Relaxed structures from a DFT study of cod adsorbed on Rh(111)

They can include metastable forms and reference structures, such as a clean host or a free molecule. Learned potentials proposed many of the starting structures, and made any amorphous part.

A slab (C8H12Rh64), relaxed in rev-vdW-DF2 with the first 32 atoms held:
84
Lattice="10.7803 0 0 -5.3901 9.336 0 0 0 25" pbc="T T F"
Rh 0 1.556 6
Rh 2.695 1.556 6
Rh 5.39 1.556 6
Rh 8.085 1.556 6
Rh -1.347 3.89 6
Rh 1.347 3.89 6
Rh 4.043 3.89 6
Rh 6.738 3.89 6
Rh -2.695 6.224 6
Rh 0 6.224 6
Rh 2.695 6.224 6
Rh 5.39 6.224 6
Rh -4.043 8.558 6
Rh -1.348 8.558 6
Rh 1.348 8.558 6
Rh 4.043 8.558 6
Rh 1.347 0.778 8.2
Rh 4.043 0.778 8.2
Rh 6.738 0.778 8.2
Rh 9.433 0.778 8.2
Rh 0 3.112 8.2
Rh 2.695 3.112 8.2
Rh 5.39 3.112 8.2
Rh 8.085 3.112 8.2
Rh -1.347 5.446 8.2
Rh 1.347 5.446 8.2
Rh 4.043 5.446 8.2
Rh 6.738 5.446 8.2
Rh -2.695 7.78 8.2
Rh 0 7.78 8.2
Rh 2.695 7.78 8.2
Rh 5.39 7.78 8.2
Rh 5.385 0.006 10.369
Rh 8.085 0.006 10.361
Rh 1.34 2.338 10.355
Rh 4.043 2.34 10.355
Rh 9.422 2.349 10.362
Rh 6.733 2.36 10.379
Rh -0.015 4.673 10.357
Rh 2.695 4.674 10.355
Rh 5.395 4.678 10.379
Rh 8.065 4.686 10.4
Rh -1.366 6.999 10.376
Rh 1.343 7.005 10.37
Rh 4.056 6.995 10.379
Rh 6.738 6.984 10.399
Rh -2.703 9.331 10.355
Rh 5.393 9.326 10.361
Rh -0.005 1.563 12.522
Rh 2.686 1.566 12.524
Rh 5.387 1.568 12.526
Rh 8.081 1.554 12.526
Rh -1.341 3.861 12.523
Rh 1.345 3.887 12.519
Rh 4.003 3.88 12.499
Rh 0.043 6.232 12.519
Rh 2.692 6.232 12.525
Rh -4.078 8.59 12.52
Rh -1.33 8.604 12.513
Rh 1.357 8.573 12.529
Rh 4.029 8.569 12.528
Rh 6.73 3.91 12.646
Rh 5.394 6.222 12.655
Rh -2.643 6.261 12.755
H -0.636 6.138 14.608
H -1.764 8.063 14.609
C 6.282 4.326 14.693
C 5.532 5.612 14.697
C -1.737 5.963 14.697
C -2.455 7.191 14.702
H 5.57 3.484 14.789
H -1.423 3.869 14.753
H 4.449 5.408 14.791
H -4.111 8.504 14.773
C -1.956 4.636 15.374
C -3.713 7.655 15.387
C 7.423 4.106 15.676
C 5.907 6.707 15.684
H 7.529 3.019 15.824
H 5.018 7.341 15.831
H -1.371 4.647 16.316
H -3.407 8.148 16.333
H 7.098 4.509 16.655
H 6.09 6.22 16.663

A slab (C8H12Rh64), relaxed in rev-vdW-DF2 with the first 32 atoms held:
84
Lattice="10.7803 0 0 -5.3901 9.336 0 0 0 25" pbc="T T F"
Rh 0 1.556 6
Rh 2.695 1.556 6
Rh 5.39 1.556 6
Rh 8.085 1.556 6
Rh -1.347 3.89 6
Rh 1.347 3.89 6
Rh 4.043 3.89 6
Rh 6.738 3.89 6
Rh -2.695 6.224 6
Rh 0 6.224 6
Rh 2.695 6.224 6
Rh 5.39 6.224 6
Rh -4.043 8.558 6
Rh -1.348 8.558 6
Rh 1.348 8.558 6
Rh 4.043 8.558 6
Rh 1.347 0.778 8.2
Rh 4.043 0.778 8.2
Rh 6.738 0.778 8.2
Rh 9.433 0.778 8.2
Rh 0 3.112 8.2
Rh 2.695 3.112 8.2
Rh 5.39 3.112 8.2
Rh 8.085 3.112 8.2
Rh -1.347 5.446 8.2
Rh 1.347 5.446 8.2
Rh 4.043 5.446 8.2
Rh 6.738 5.446 8.2
Rh -2.695 7.78 8.2
Rh 0 7.78 8.2
Rh 2.695 7.78 8.2
Rh 5.39 7.78 8.2
Rh -0.003 4.673 10.35
Rh 2.683 -0.001 10.358
Rh 1.343 2.337 10.354
Rh 4.038 2.349 10.363
Rh 6.741 2.329 10.362
Rh 9.43 2.33 10.353
Rh 2.69 4.69 10.378
Rh 5.378 4.678 10.358
Rh 8.077 4.673 10.357
Rh -1.343 7.003 10.359
Rh 1.361 7 10.386
Rh 4.021 7.016 10.424
Rh 6.717 7.004 10.366
Rh 0.006 9.33 10.364
Rh 2.697 9.325 10.374
Rh 5.366 9.324 10.386
Rh 0.008 1.577 12.507
Rh 2.688 1.553 12.522
Rh 5.371 1.566 12.521
Rh 8.073 1.582 12.516
Rh -1.355 3.897 12.522
Rh 1.315 3.876 12.507
Rh 4.035 3.859 12.52
Rh 6.745 3.884 12.517
Rh -2.686 6.224 12.523
Rh -0.021 6.218 12.52
Rh 5.429 6.233 12.53
Rh -4.024 8.566 12.523
Rh -1.363 8.564 12.525
Rh 1.311 8.564 12.526
Rh 2.701 6.201 12.785
Rh 4.037 8.579 12.798
H 5.653 5.908 14.497
H 1.105 8.829 14.531
H 3.562 4.432 14.635
H 8.575 0.974 14.672
C 3.511 5.543 14.683
C 3.242 9.202 14.717
H -0.059 0.16 14.923
H 1.424 5.249 14.908
C 2.19 6.036 14.885
C 4.565 8.71 14.897
C 4.807 6.09 15.232
C 1.949 8.647 15.264
C 1.816 7.211 15.771
C 4.949 7.519 15.756
H 5.114 5.404 16.048
H 0.752 7.089 16.03
H 6.018 7.634 16.001
H 1.645 9.321 16.091
H 2.367 7.108 16.723
H 4.413 7.608 16.718

A slab (C8H12Rh64), relaxed in rev-vdW-DF2 with the first 32 atoms held:
84
Lattice="10.7803 0 0 -5.3901 9.336 0 0 0 25" pbc="T T F"
Rh 0 1.556 6
Rh 2.695 1.556 6
Rh 5.39 1.556 6
Rh 8.085 1.556 6
Rh -1.347 3.89 6
Rh 1.347 3.89 6
Rh 4.043 3.89 6
Rh 6.738 3.89 6
Rh -2.695 6.224 6
Rh 0 6.224 6
Rh 2.695 6.224 6
Rh 5.39 6.224 6
Rh -4.043 8.558 6
Rh -1.348 8.558 6
Rh 1.348 8.558 6
Rh 4.043 8.558 6
Rh 1.347 0.778 8.2
Rh 4.043 0.778 8.2
Rh 6.738 0.778 8.2
Rh 9.433 0.778 8.2
Rh 0 3.112 8.2
Rh 2.695 3.112 8.2
Rh 5.39 3.112 8.2
Rh 8.085 3.112 8.2
Rh -1.347 5.446 8.2
Rh 1.347 5.446 8.2
Rh 4.043 5.446 8.2
Rh 6.738 5.446 8.2
Rh -2.695 7.78 8.2
Rh 0 7.78 8.2
Rh 2.695 7.78 8.2
Rh 5.39 7.78 8.2
Rh 2.703 0.001 10.367
Rh 5.386 0.008 10.392
Rh 10.77 0.002 10.362
Rh 1.346 2.334 10.363
Rh 4.046 2.329 10.37
Rh 6.723 2.323 10.373
Rh 9.41 2.328 10.387
Rh -0.008 4.691 10.39
Rh 2.688 4.674 10.364
Rh 5.387 4.664 10.356
Rh 8.079 4.669 10.367
Rh -4.04 7.006 10.355
Rh -1.345 7.019 10.369
Rh 1.345 7.032 10.382
Rh 4.035 7.005 10.353
Rh 2.669 9.325 10.377
Rh 8.116 1.523 12.549
Rh 0.014 1.555 12.526
Rh 2.678 1.566 12.526
Rh -1.349 3.886 12.531
Rh 1.352 3.88 12.529
Rh 4.035 3.905 12.524
Rh 6.735 3.908 12.519
Rh -2.709 6.214 12.52
Rh 0.041 6.208 12.545
Rh 2.731 6.221 12.526
Rh 5.396 6.22 12.521
Rh 4.064 8.521 12.522
Rh -4.061 8.554 12.519
Rh 5.348 1.58 12.636
Rh -1.376 8.572 12.591
Rh 1.311 8.576 12.822
H 8.064 1.374 14.361
H 0.196 6.486 14.431
C 7.139 0.653 14.463
C 0.309 7.625 14.547
C -1.059 8.19 14.633
C 5.945 1.513 14.661
H -1.815 7.385 14.745
H 6.249 2.573 14.778
H 2.995 0.409 15.164
H 3.238 8.689 15.285
C 3.954 0.007 15.539
C 2.224 9.025 15.553
C 4.939 1.17 15.742
C 1.304 7.799 15.706
H 1.927 6.894 15.765
H 4.349 2.077 15.948
H 7.704 0.239 16.511
H -1.676 8.923 16.537
H 0.729 7.852 16.648
H 5.526 0.984 16.664

A slab (C8H12Rh64), relaxed in rev-vdW-DF2 with the first 32 atoms held:
84
Lattice="10.7803 0 0 -5.3901 9.336 0 0 0 25" pbc="T T F"
Rh 0 1.556 6
Rh 2.695 1.556 6
Rh 5.39 1.556 6
Rh 8.085 1.556 6
Rh -1.347 3.89 6
Rh 1.347 3.89 6
Rh 4.043 3.89 6
Rh 6.738 3.89 6
Rh -2.695 6.224 6
Rh 0 6.224 6
Rh 2.695 6.224 6
Rh 5.39 6.224 6
Rh -4.043 8.558 6
Rh -1.348 8.558 6
Rh 1.348 8.558 6
Rh 4.043 8.558 6
Rh 1.347 0.778 8.2
Rh 4.043 0.778 8.2
Rh 6.738 0.778 8.2
Rh 9.433 0.778 8.2
Rh 0 3.112 8.2
Rh 2.695 3.112 8.2
Rh 5.39 3.112 8.2
Rh 8.085 3.112 8.2
Rh -1.347 5.446 8.2
Rh 1.347 5.446 8.2
Rh 4.043 5.446 8.2
Rh 6.738 5.446 8.2
Rh -2.695 7.78 8.2
Rh 0 7.78 8.2
Rh 2.695 7.78 8.2
Rh 5.39 7.78 8.2
Rh -0.005 0.026 10.379
Rh 2.684 0.016 10.364
Rh 5.383 0.004 10.354
Rh 8.087 0.006 10.357
Rh -1.344 2.344 10.379
Rh 4.028 2.339 10.358
Rh 6.737 2.339 10.355
Rh 1.326 2.352 10.4
Rh -2.683 4.661 10.379
Rh 0 4.654 10.396
Rh 2.675 4.666 10.374
Rh 5.38 4.667 10.38
Rh -4.045 7.007 10.361
Rh -1.345 6.993 10.36
Rh 1.34 7 10.352
Rh 4.036 7.007 10.37
Rh 2.702 1.519 12.522
Rh 8.048 1.544 12.503
Rh 5.392 1.551 12.517
Rh 4.076 3.9 12.535
Rh 6.734 3.895 12.525
Rh -2.702 6.232 12.527
Rh 5.401 6.239 12.529
Rh -0.029 6.258 12.52
Rh 2.708 6.279 12.513
Rh -4.045 8.552 12.525
Rh -1.35 8.559 12.522
Rh 1.337 8.566 12.524
Rh 4.04 8.572 12.527
Rh -1.331 3.882 12.638
Rh 0 1.569 12.656
Rh 1.378 3.941 12.749
H 3.536 3.834 14.499
C 2.43 3.615 14.577
H 2.262 5.725 14.619
H 2.67 1.478 14.667
C -0.363 2.022 14.718
C -1.155 3.271 14.679
C 1.647 4.804 14.72
H 9.74 1.156 14.84
H 8.545 3.039 14.756
H -1.511 5.296 15.203
C 2.221 2.302 15.288
C -0.873 4.472 15.564
C 0.805 1.876 15.691
C 0.559 5.013 15.757
H 0.472 6.1 15.913
H 0.876 0.809 15.958
H 2.862 2.301 16.194
H 0.528 2.401 16.625
H -1.269 4.227 16.573
H 0.969 4.612 16.703

A slab (C8H12Rh64), relaxed in rev-vdW-DF2 with the first 32 atoms held:
84
Lattice="10.7803 0 0 -5.3901 9.336 0 0 0 25" pbc="T T F"
Rh 0 1.556 6
Rh 2.695 1.556 6
Rh 5.39 1.556 6
Rh 8.085 1.556 6
Rh -1.347 3.89 6
Rh 1.347 3.89 6
Rh 4.043 3.89 6
Rh 6.738 3.89 6
Rh -2.695 6.224 6
Rh 0 6.224 6
Rh 2.695 6.224 6
Rh 5.39 6.224 6
Rh -4.043 8.558 6
Rh -1.348 8.558 6
Rh 1.348 8.558 6
Rh 4.043 8.558 6
Rh 1.347 0.778 8.2
Rh 4.043 0.778 8.2
Rh 6.738 0.778 8.2
Rh 9.433 0.778 8.2
Rh 0 3.112 8.2
Rh 2.695 3.112 8.2
Rh 5.39 3.112 8.2
Rh 8.085 3.112 8.2
Rh -1.347 5.446 8.2
Rh 1.347 5.446 8.2
Rh 4.043 5.446 8.2
Rh 6.738 5.446 8.2
Rh -2.695 7.78 8.2
Rh 0 7.78 8.2
Rh 2.695 7.78 8.2
Rh 5.39 7.78 8.2
Rh 2.687 0.02 10.383
Rh 5.384 0.014 10.374
Rh 8.08 -0.001 10.355
Rh 1.344 2.342 10.359
Rh 6.727 2.336 10.36
Rh 9.427 2.337 10.353
Rh 4.035 2.357 10.385
Rh 0.009 4.672 10.351
Rh 2.705 4.672 10.391
Rh 5.364 4.663 10.398
Rh 8.071 4.671 10.356
Rh -1.351 7.011 10.354
Rh 1.353 7.002 10.369
Rh 4.029 6.999 10.367
Rh 6.713 6.997 10.389
Rh 5.383 9.333 10.361
Rh -0.022 1.553 12.525
Rh 2.649 1.562 12.55
Rh 8.107 1.552 12.52
Rh -1.349 3.895 12.518
Rh 1.287 3.899 12.512
Rh 6.809 3.885 12.513
Rh -2.679 6.23 12.522
Rh -0.011 6.232 12.517
Rh -1.353 8.541 12.521
Rh -4.047 8.56 12.529
Rh 1.344 8.561 12.522
Rh 4.022 8.578 12.518
Rh 5.423 1.536 12.564
Rh 2.66 6.196 12.622
Rh 5.403 6.234 12.57
Rh 4.098 3.873 12.913
H 5.076 6.447 14.329
H 5.106 1.5 14.436
H 2.822 1.664 14.45
C 4.75 2.592 14.54
C 4.498 5.433 14.501
C 3.309 2.691 14.588
C 3.086 5.832 14.666
H 1.157 4.91 14.882
H 6.699 3.302 15.014
H 2.951 6.89 14.966
C 2.128 4.914 15.419
C 5.686 3.341 15.459
C 2.544 3.448 15.67
C 5.271 4.796 15.677
H 1.619 2.886 15.871
H 6.175 5.397 15.862
H 5.763 2.805 16.427
H 1.896 5.369 16.402
H 3.144 3.386 16.594
H 4.647 4.891 16.58
